Relaxed point defects in LaIr4B4 (P42/n)

Each is one defect in a periodic cell, named by the atoms that it adds and removes. Nearby atoms may have rearranged, and its site needn't be the most stable one. Unless it was free, the lattice is the bulk crystal's, which may come from another functional.

One interstitial H atom (B16HIr16La4), relaxed in r2SCAN with the lattice free:
37
Lattice="-0.0029 0.0075 -7.931 -7.7076 -0.0259 19.8246 0.0143 7.7384 19.8201" pbc="T T T"
B -0.193 0.689 -4.511
Ir -1.042 0.689 -2.529
B -0.199 0.695 -0.548
B -3.126 0.256 1.428
Ir -1.044 0.703 1.44
Ir -3.118 1.078 3.431
Ir -0.654 2.748 3.438
B -3.088 0.18 5.393
B -0.668 3.649 5.397
Ir -3.115 1.069 7.371
Ir -0.663 2.752 7.369
H -0.769 5.425 8.867
Ir -2.735 3.139 9.375
B -0.599 3.405 9.376
B -3.585 3.144 11.349
La -5.716 1.886 12.901
Ir -2.721 3.153 13.329
La -1.913 5.83 14.779
B -3.566 3.139 15.312
B -4.008 4.561 16.458
La -5.732 1.928 16.879
Ir -4.91 4.541 18.448
La -1.907 5.762 18.883
B -4.07 4.549 20.43
B -6.918 4.004 22.434
Ir -4.901 4.531 22.41
Ir -6.987 4.947 24.377
Ir -4.481 6.604 24.378
B -6.969 4.073 26.359
B -4.493 7.466 26.36
Ir -7.016 4.91 28.355
Ir -4.492 6.634 28.354
Ir -6.563 7.024 30.34
B -4.506 7.496 30.339
B -7.447 7 32.31
Ir -6.557 7.008 34.282
B -7.288 7.087 36.275
